Relaxed structures from a DFT study of acetylacetone (enol) adsorbed on dried amorphous SiO2, with strained, exposed Si and 1.4 free OH per nm²

They can include metastable forms and reference structures, such as a clean host or a free molecule. Learned potentials proposed many of the starting structures, and made any amorphous part.

A slab (C5H16O60Si29), relaxed in r2SCAN+rVV10 with the first 34 atoms held:
110
Lattice="12.0481 0 0 -0.1842 12.0409 0 0 0 31" pbc="T T F"
H 6.495 8.504 5
H 1.397 2.37 5.221
H 5.891 4.253 5.189
H 11.44 11.547 5.236
O 0.269 11.591 5.618
O 0.771 2.226 5.933
O 8.161 3.645 6.092
H 10.633 4.226 6.212
Si 6.606 3.958 6.436
Si 6.571 8.685 6.449
Si 0.771 0.764 6.654
O 7.192 10.182 6.744
H 2.94 4.14 6.884
Si 9.444 3.98 7.027
O 5.941 2.668 7.147
O 7.549 7.546 7.092
O 5.076 8.57 7.086
O 2.237 0.405 7.21
O 6.488 5.182 7.481
O 9.145 0.083 7.704
O 11.695 0.874 7.784
O 9.067 5.368 7.81
O 3.884 10.753 7.875
O 9.703 2.679 7.951
Si 7.654 6.183 7.968
Si 7.948 10.878 8
Si 3.326 0.06 8.346
Si 10.2 1.178 8.301
Si 4.285 9.267 8.312
O 8.806 9.659 8.647
O 2.967 8.441 8.835
O 6.863 11.426 9.101
O 5.329 9.28 9.562
O 2.308 11.819 9.685
Si 3.02 4.278 8.363
O 3.104 5.872 8.524
Si 5.368 2.483 8.629
O 4.484 1.138 8.657
O 4.38 3.687 9.024
O 1.792 3.612 9.216
O 6.703 2.552 9.528
O 7.373 6.417 9.544
Si 2.877 7.032 9.596
O 10.404 1.054 9.887
Si 9.162 9.503 10.242
O 1.42 6.77 10.258
O 10.652 10.043 10.528
O 9.179 3.194 10.729
O 4.104 7.118 10.665
Si 7.117 11.602 10.696
Si 7.701 2.517 10.776
O 11.819 3.114 10.839
Si 1.376 3.293 10.762
O 9.022 7.983 10.77
O 8.087 0.95 11.009
Si 10.48 2.227 10.999
Si 7.73 7.028 10.998
Si 5.044 8.426 10.953
O 8.063 10.361 11.075
Si 2.026 0.268 11.159
O 2.093 1.909 11.264
O 0.315 11.866 11.446
O 6.453 7.895 11.524
O 1.771 4.599 11.685
Si 1.194 6.14 11.738
O 5.843 11.779 11.69
Si 11.32 10.684 11.867
O 6.905 3.123 12.019
O 4.275 9.363 12.016
O 8.045 5.905 12.114
O 11.713 6.101 12.282
O 2.809 11.628 12.277
O 10.481 1.517 12.452
O 0.22 9.514 12.499
O 1.927 7.266 12.684
O 10.113 11.174 12.829
Si 3.592 10.414 13.036
Si 6.279 0.021 13.319
Si 9.384 0.487 13.414
Si 1.168 8.545 13.383
H 11.449 1.95 13.464
O 7.687 11.686 13.549
Si 7.297 2.753 13.555
Si 8.222 5.716 13.729
O 8.652 1.968 13.819
O 6.117 1.588 13.858
H 2.857 1.986 13.918
Si 11.394 6.293 13.89
O 2.432 9.532 13.871
O 4.823 11.139 13.897
O 0.215 2.333 13.987
O 9.798 6.018 14.084
O 7.571 4.259 14.182
O 0.036 7.751 14.326
H 6.49 6.894 14.497
C 0.948 1.49 14.648
H 0.022 4.277 14.562
O 7.446 6.871 14.561
O 0.178 5.208 14.763
O 10.247 0.492 14.902
C 2.333 1.969 14.879
C 0.531 0.243 15.127
H 2.304 3.002 15.232
H 10.27 9.895 15.164
C 11.089 11.82 15.255
H 2.884 1.342 15.574
H 1.123 11.665 15.555
C 10.797 10.516 15.894
H 11.689 9.997 16.236
H 10.107 10.673 16.726

A slab (C5H16O60Si29), relaxed in r2SCAN+rVV10 with the first 34 atoms held:
110
Lattice="12.0481 0 0 -0.1842 12.0409 0 0 0 31" pbc="T T F"
H 6.495 8.504 5
H 1.397 2.37 5.221
H 5.891 4.253 5.189
H 11.44 11.547 5.236
O 0.269 11.591 5.618
O 0.771 2.226 5.933
O 8.161 3.645 6.092
H 10.633 4.226 6.212
Si 6.606 3.958 6.436
Si 6.571 8.685 6.449
Si 0.771 0.764 6.654
O 7.192 10.182 6.744
H 2.94 4.14 6.884
Si 9.444 3.98 7.027
O 5.941 2.668 7.147
O 7.549 7.546 7.092
O 5.076 8.57 7.086
O 2.237 0.405 7.21
O 6.488 5.182 7.481
O 9.145 0.083 7.704
O 11.695 0.874 7.784
O 9.067 5.368 7.81
O 3.884 10.753 7.875
O 9.703 2.679 7.951
Si 7.654 6.183 7.968
Si 7.948 10.878 8
Si 3.326 0.06 8.346
Si 10.2 1.178 8.301
Si 4.285 9.267 8.312
O 8.806 9.659 8.647
O 2.967 8.441 8.835
O 6.863 11.426 9.101
O 5.329 9.28 9.562
O 2.308 11.819 9.685
Si 3.019 4.28 8.363
O 3.104 5.874 8.527
Si 5.367 2.484 8.63
O 4.484 1.138 8.657
O 4.378 3.688 9.023
O 1.791 3.615 9.217
O 6.698 2.555 9.535
O 7.371 6.42 9.542
Si 2.88 7.034 9.6
O 10.402 1.051 9.886
Si 9.166 9.505 10.24
O 1.424 6.772 10.265
O 10.656 10.047 10.525
O 9.18 3.194 10.728
O 4.11 7.12 10.665
Si 7.119 11.603 10.696
Si 7.7 2.519 10.78
O 11.818 3.111 10.836
Si 1.374 3.295 10.762
O 9.026 7.986 10.769
O 8.087 0.951 11.009
Si 10.479 2.224 10.997
Si 7.73 7.033 10.993
Si 5.046 8.429 10.956
O 8.069 10.365 11.075
Si 2.03 0.27 11.161
O 2.095 1.912 11.264
O 0.319 11.869 11.447
O 6.465 7.915 11.522
O 1.763 4.599 11.689
Si 1.192 6.142 11.744
O 5.85 11.776 11.695
Si 11.327 10.684 11.864
O 6.916 3.125 12.03
O 4.275 9.368 12.015
O 8.046 5.917 12.113
O 11.707 6.107 12.284
O 2.815 11.633 12.279
O 10.482 1.511 12.448
O 0.228 9.513 12.49
O 1.924 7.265 12.692
O 10.12 11.166 12.834
Si 3.594 10.416 13.038
Si 6.287 0.02 13.324
Si 9.395 0.479 13.42
Si 1.171 8.548 13.384
H 11.434 1.98 13.452
Si 7.311 2.751 13.565
O 7.695 11.673 13.558
Si 8.192 5.718 13.729
O 8.66 1.954 13.828
O 6.13 1.585 13.865
H 2.85 2.086 13.88
Si 11.373 6.314 13.888
O 2.431 9.539 13.871
O 4.83 11.137 13.9
O 0.193 2.389 13.968
O 9.768 6.08 14.075
O 7.606 4.249 14.193
O 0.027 7.766 14.324
H 7.358 7.688 14.379
C 0.953 1.565 14.623
H -0.015 4.293 14.558
O 7.254 6.751 14.555
C 2.328 2.076 14.844
O 0.132 5.221 14.775
O 10.271 0.491 14.901
C 0.568 0.31 15.107
H 2.282 3.115 15.178
H 10.415 9.895 15.173
C 11.14 11.856 15.251
H 2.894 1.471 15.546
H 1.178 11.753 15.533
C 10.894 10.55 15.907
H 11.801 10.076 16.273
H 10.18 10.687 16.722

A slab (C5H16O60Si29), relaxed in r2SCAN+rVV10 with the first 34 atoms held:
110
Lattice="12.0481 0 0 -0.1842 12.0409 0 0 0 31" pbc="T T F"
H 6.495 8.504 5
H 1.397 2.37 5.221
H 5.891 4.253 5.189
H 11.44 11.547 5.236
O 0.269 11.591 5.618
O 0.771 2.226 5.933
O 8.161 3.645 6.092
H 10.633 4.226 6.212
Si 6.606 3.958 6.436
Si 6.571 8.685 6.449
Si 0.771 0.764 6.654
O 7.192 10.182 6.744
H 2.94 4.14 6.884
Si 9.444 3.98 7.027
O 5.941 2.668 7.147
O 7.549 7.546 7.092
O 5.076 8.57 7.086
O 2.237 0.405 7.21
O 6.488 5.182 7.481
O 9.145 0.083 7.704
O 11.695 0.874 7.784
O 9.067 5.368 7.81
O 3.884 10.753 7.875
O 9.703 2.679 7.951
Si 7.654 6.183 7.968
Si 7.948 10.878 8
Si 3.326 0.06 8.346
Si 10.2 1.178 8.301
Si 4.285 9.267 8.312
O 8.806 9.659 8.647
O 2.967 8.441 8.835
O 6.863 11.426 9.101
O 5.329 9.28 9.562
O 2.308 11.819 9.685
Si 3.004 4.277 8.363
O 3.085 5.872 8.528
Si 5.362 2.491 8.63
O 4.485 1.139 8.658
O 4.364 3.688 9.02
O 1.776 3.61 9.218
O 6.683 2.593 9.546
O 7.38 6.418 9.546
Si 2.875 7.034 9.6
O 10.405 1.046 9.881
Si 9.166 9.512 10.243
O 1.424 6.776 10.278
O 10.652 10.054 10.542
O 9.19 3.195 10.712
O 4.108 7.118 10.663
Si 7.115 11.608 10.692
Si 7.708 2.533 10.773
Si 1.366 3.284 10.765
O 9.027 7.992 10.771
O 11.817 3.087 10.865
O 8.068 0.961 10.983
Si 10.471 2.201 11.015
Si 7.74 7.031 10.999
Si 5.05 8.424 10.952
O 8.069 10.373 11.077
Si 2.032 0.268 11.162
O 2.103 1.91 11.271
O 6.458 7.892 11.525
O 0.324 11.867 11.459
O 1.769 4.59 11.69
O 5.845 11.779 11.692
Si 1.207 6.135 11.753
Si 11.336 10.68 11.88
O 6.954 3.125 12.049
O 4.289 9.361 12.021
O 8.063 5.914 12.12
O 11.73 6.101 12.312
O 2.823 11.629 12.276
O 10.411 1.464 12.429
O 0.257 9.504 12.476
O 1.949 7.255 12.702
O 10.154 11.14 12.89
Si 3.61 10.419 13.035
Si 6.295 0.03 13.315
Si 9.407 0.487 13.401
Si 1.194 8.547 13.38
O 7.709 11.695 13.525
Si 7.342 2.753 13.585
Si 8.24 5.728 13.734
O 6.147 1.591 13.869
O 8.683 1.963 13.916
H 2.504 2.086 13.862
Si 11.409 6.314 13.915
O 2.452 9.538 13.876
O 4.84 11.147 13.901
O 9.813 6.032 14.106
O 7.606 4.268 14.2
O 0.055 7.776 14.332
H 6.51 6.956 14.423
O 7.457 6.887 14.557
H 11.123 1.952 14.69
O -0.017 2.348 14.694
H -0.005 4.323 14.73
O 0.195 5.261 14.824
C 2.262 1.866 14.908
O 10.261 0.486 14.955
C 0.858 1.417 14.977
H 10.025 9.886 15.033
C 0.486 0.118 15.322
H 2.954 1.114 15.276
C 11.031 11.712 15.324
H 2.382 2.802 15.457
H 1.085 11.47 15.601
C 10.639 10.37 15.796
H 11.491 9.743 16.041
H 10.004 10.497 16.679

A slab (C5H16O60Si29), relaxed in r2SCAN+rVV10 with the first 34 atoms held:
110
Lattice="12.0481 0 0 -0.1842 12.0409 0 0 0 31" pbc="T T F"
H 6.495 8.504 5
H 1.397 2.37 5.221
H 5.891 4.253 5.189
H 11.44 11.547 5.236
O 0.269 11.591 5.618
O 0.771 2.226 5.933
O 8.161 3.645 6.092
H 10.633 4.226 6.212
Si 6.606 3.958 6.436
Si 6.571 8.685 6.449
Si 0.771 0.764 6.654
O 7.192 10.182 6.744
H 2.94 4.14 6.884
Si 9.444 3.98 7.027
O 5.941 2.668 7.147
O 7.549 7.546 7.092
O 5.076 8.57 7.086
O 2.237 0.405 7.21
O 6.488 5.182 7.481
O 9.145 0.083 7.704
O 11.695 0.874 7.784
O 9.067 5.368 7.81
O 3.884 10.753 7.875
O 9.703 2.679 7.951
Si 7.654 6.183 7.968
Si 7.948 10.878 8
Si 3.326 0.06 8.346
Si 10.2 1.178 8.301
Si 4.285 9.267 8.312
O 8.806 9.659 8.647
O 2.967 8.441 8.835
O 6.863 11.426 9.101
O 5.329 9.28 9.562
O 2.308 11.819 9.685
Si 2.976 4.294 8.355
O 3.069 5.886 8.523
Si 5.34 2.507 8.633
O 4.485 1.142 8.653
O 4.33 3.695 9.006
O 1.742 3.643 9.208
O 6.597 2.657 9.638
O 7.399 6.402 9.554
Si 2.866 7.041 9.605
O 10.469 1.077 9.87
O 1.412 6.798 10.281
Si 9.112 9.525 10.276
O 9.179 3.245 10.552
Si 7.738 2.522 10.749
O 4.099 7.123 10.667
O 10.533 10.16 10.719
Si 7.075 11.627 10.681
O 8.117 0.945 10.84
Si 1.373 3.322 10.768
O 9.018 7.996 10.785
Si 10.46 2.29 10.931
O 11.815 3.152 10.896
Si 7.744 7.005 11.018
Si 5.057 8.418 10.954
O 7.962 10.343 11.084
Si 2.029 0.295 11.159
O 2.099 1.933 11.23
O 6.459 7.87 11.52
O 0.314 11.914 11.495
O 5.794 11.929 11.642
O 1.791 4.626 11.682
Si 1.218 6.166 11.767
O 4.321 9.387 12.014
Si 11.342 10.753 12.002
O 8.076 5.894 12.149
O 7.209 2.971 12.181
O 10.219 1.58 12.344
O 2.823 11.637 12.253
O 11.753 6.118 12.35
O 0.238 9.555 12.552
O 1.955 7.306 12.692
Si 3.612 10.438 13.016
O 10.262 11.313 13.137
Si 6.264 0.088 13.274
Si 9.345 0.511 13.252
O 7.697 11.73 13.3
Si 1.208 8.579 13.416
Si 7.532 2.658 13.739
Si 8.258 5.707 13.775
Si 11.418 6.353 13.948
O 2.48 9.561 13.873
O 4.852 11.182 13.861
O 6.257 1.582 13.991
O 9.817 6.127 14.111
O 8.819 1.759 14.242
O 7.84 4.173 14.272
O 0.097 7.788 14.368
O 7.275 6.655 14.609
H 7.513 7.601 14.747
H 11.79 4.391 14.937
O 0.136 5.263 14.88
H 5.287 8.414 15.006
O 7.743 9.217 15.213
H 8.819 10.348 15.425
C 6.77 9.683 15.865
O 9.106 11.223 15.852
C 5.504 8.892 15.961
H 4.664 9.505 16.279
C 6.881 10.931 16.546
C 8.059 11.637 16.544
H 8.885 1.608 16.666
H 5.651 8.085 16.685
H 6.04 11.312 17.106
C 8.467 0.84 17.317
H 7.545 1.196 17.771
H 9.201 0.645 18.104

A slab (C5H16O60Si29), relaxed in r2SCAN+rVV10 with the first 34 atoms held:
110
Lattice="12.0481 0 0 -0.1842 12.0409 0 0 0 31" pbc="T T F"
H 6.495 8.504 5
H 1.397 2.37 5.221
H 5.891 4.253 5.189
H 11.44 11.547 5.236
O 0.269 11.591 5.618
O 0.771 2.226 5.933
O 8.161 3.645 6.092
H 10.633 4.226 6.212
Si 6.606 3.958 6.436
Si 6.571 8.685 6.449
Si 0.771 0.764 6.654
O 7.192 10.182 6.744
H 2.94 4.14 6.884
Si 9.444 3.98 7.027
O 5.941 2.668 7.147
O 7.549 7.546 7.092
O 5.076 8.57 7.086
O 2.237 0.405 7.21
O 6.488 5.182 7.481
O 9.145 0.083 7.704
O 11.695 0.874 7.784
O 9.067 5.368 7.81
O 3.884 10.753 7.875
O 9.703 2.679 7.951
Si 7.654 6.183 7.968
Si 7.948 10.878 8
Si 3.326 0.06 8.346
Si 10.2 1.178 8.301
Si 4.285 9.267 8.312
O 8.806 9.659 8.647
O 2.967 8.441 8.835
O 6.863 11.426 9.101
O 5.329 9.28 9.562
O 2.308 11.819 9.685
Si 3.14 4.31 8.321
O 3.192 5.903 8.47
Si 5.393 2.473 8.633
O 4.468 1.155 8.664
O 4.485 3.737 9.021
O 1.938 3.593 9.12
O 6.728 2.492 9.526
O 7.358 6.399 9.547
Si 2.878 7.02 9.563
O 10.439 1.145 9.899
O 1.396 6.722 10.15
Si 9.09 9.467 10.258
O 11.825 3.373 10.368
Si 1.378 3.348 10.61
O 10.536 10.078 10.608
O 9.149 3.227 10.688
O 4.075 7.106 10.663
Si 7.088 11.572 10.701
Si 7.742 2.426 10.755
Si 10.586 2.461 10.85
O 8.981 7.945 10.79
O 8.136 0.867 10.966
Si 7.691 6.974 11.022
Si 5.014 8.414 10.952
Si 1.94 0.276 11.131
O 7.965 10.285 11.1
O 1.917 1.919 11.199
O 0.232 11.86 11.432
O 6.411 7.849 11.537
O 1.77 4.601 11.6
Si 1.148 6.124 11.643
O 5.828 11.76 11.718
Si 11.227 10.734 11.916
O 6.947 2.918 12.05
O 4.212 9.359 11.988
O 8.004 5.827 12.125
O 11.678 6.027 12.206
O 2.702 11.605 12.243
O 10.852 2.11 12.396
O 1.825 7.31 12.554
O 0.048 9.55 12.602
H 11.739 2.142 12.773
O 10.041 11.344 12.877
Si 3.447 10.37 12.999
Si 1.049 8.514 13.353
Si 5.943 11.909 13.368
Si 7.421 2.483 13.534
O 8.729 1.524 13.687
Si 8.28 5.505 13.711
Si 11.422 6.156 13.837
O 2.314 9.488 13.831
O 7.408 11.26 13.758
Si 8.88 11.976 13.836
O 6.196 1.423 13.938
O 4.633 11.086 13.904
O 7.847 3.951 14.139
O 9.832 5.866 14.052
O -0.021 7.65 14.276
O 0.492 2.458 14.622
H 0.286 4.155 14.584
H 6.473 6.499 14.585
O 7.429 6.515 14.648
O 0.275 5.135 14.677
H 10.11 3.27 15.206
C 11.697 1.841 15.288
H 10.693 9.418 15.319
O 9.451 11.754 15.366
C 11.892 0.426 15.567
H 0.877 0.11 15.661
C 10.753 11.517 15.672
C 10.563 2.589 15.924
C 11.007 10.12 16.094
H 0.006 9.949 16.333
H 9.808 1.938 16.356
H 11.003 3.201 16.717
H 10.397 9.904 16.975

A slab (C5H16O60Si29), relaxed in r2SCAN+rVV10 with the first 34 atoms held:
110
Lattice="12.0481 0 0 -0.1842 12.0409 0 0 0 31" pbc="T T F"
H 6.495 8.504 5
H 1.397 2.37 5.221
H 5.891 4.253 5.189
H 11.44 11.547 5.236
O 0.269 11.591 5.618
O 0.771 2.226 5.933
O 8.161 3.645 6.092
H 10.633 4.226 6.212
Si 6.606 3.958 6.436
Si 6.571 8.685 6.449
Si 0.771 0.764 6.654
O 7.192 10.182 6.744
H 2.94 4.14 6.884
Si 9.444 3.98 7.027
O 5.941 2.668 7.147
O 7.549 7.546 7.092
O 5.076 8.57 7.086
O 2.237 0.405 7.21
O 6.488 5.182 7.481
O 9.145 0.083 7.704
O 11.695 0.874 7.784
O 9.067 5.368 7.81
O 3.884 10.753 7.875
O 9.703 2.679 7.951
Si 7.654 6.183 7.968
Si 7.948 10.878 8
Si 3.326 0.06 8.346
Si 10.2 1.178 8.301
Si 4.285 9.267 8.312
O 8.806 9.659 8.647
O 2.967 8.441 8.835
O 6.863 11.426 9.101
O 5.329 9.28 9.562
O 2.308 11.819 9.685
Si 3.072 4.318 8.325
O 3.137 5.909 8.494
Si 5.359 2.498 8.625
O 4.47 1.156 8.663
O 4.412 3.732 9.009
O 1.852 3.624 9.122
O 6.666 2.617 9.541
O 7.344 6.397 9.545
Si 2.865 7.035 9.588
O 10.449 1.175 9.9
O 1.395 6.758 10.216
Si 9.075 9.468 10.266
O 11.776 3.407 10.454
Si 1.334 3.356 10.628
O 10.52 10.052 10.634
Si 7.702 2.465 10.737
O 9.11 3.277 10.677
O 4.066 7.128 10.682
Si 7.1 11.597 10.709
O 8.129 0.914 10.814
O 8.954 7.946 10.797
Si 10.526 2.48 10.864
Si 7.674 6.964 11.022
Si 5.01 8.434 10.966
Si 1.93 0.296 11.1
O 7.987 10.32 11.125
O 1.923 1.935 11.184
O 0.235 11.837 11.233
O 1.765 4.592 11.626
O 6.404 7.851 11.55
Si 1.161 6.117 11.691
O 5.905 11.778 11.802
Si 11.338 10.705 11.858
O 4.218 9.399 11.999
O 6.94 2.842 12.09
O 7.991 5.807 12.117
O 11.683 6.041 12.244
O 2.63 11.6 12.236
O 10.82 2.102 12.402
O 0.18 9.493 12.453
O 1.864 7.239 12.653
Si 3.4 10.389 12.997
O 10.361 11.442 12.954
Si 1.082 8.499 13.355
Si 10.447 0.951 13.507
O 8.781 1.273 13.453
Si 7.561 2.329 13.503
Si 5.91 11.84 13.467
H 2.54 2.343 13.601
Si 8.266 5.391 13.683
Si 11.357 6.241 13.847
O 0.285 0.964 13.858
O 2.316 9.479 13.855
H 7.944 11.061 13.882
O 4.48 11.19 13.927
O 6.329 1.342 14.031
O 9.772 5.947 14.036
O 8.095 3.789 14.089
O 7.028 10.831 14.065
O -0.052 7.712 14.274
H 6.989 7.047 14.473
H 2.864 0.933 14.586
C 2.342 1.893 14.577
O 7.188 6.123 14.645
C 0.88 1.675 14.728
H 11.878 4.286 14.821
O 0.15 5.192 14.76
O 10.282 1.044 15.237
H 2.739 2.531 15.362
C 0.183 2.208 15.833
C 10.951 1.769 16.088
H 0.705 2.806 16.565
H 9.337 2.646 17.125
C 10.226 2.051 17.352
H 9.876 1.112 17.784
H 10.847 2.583 18.068
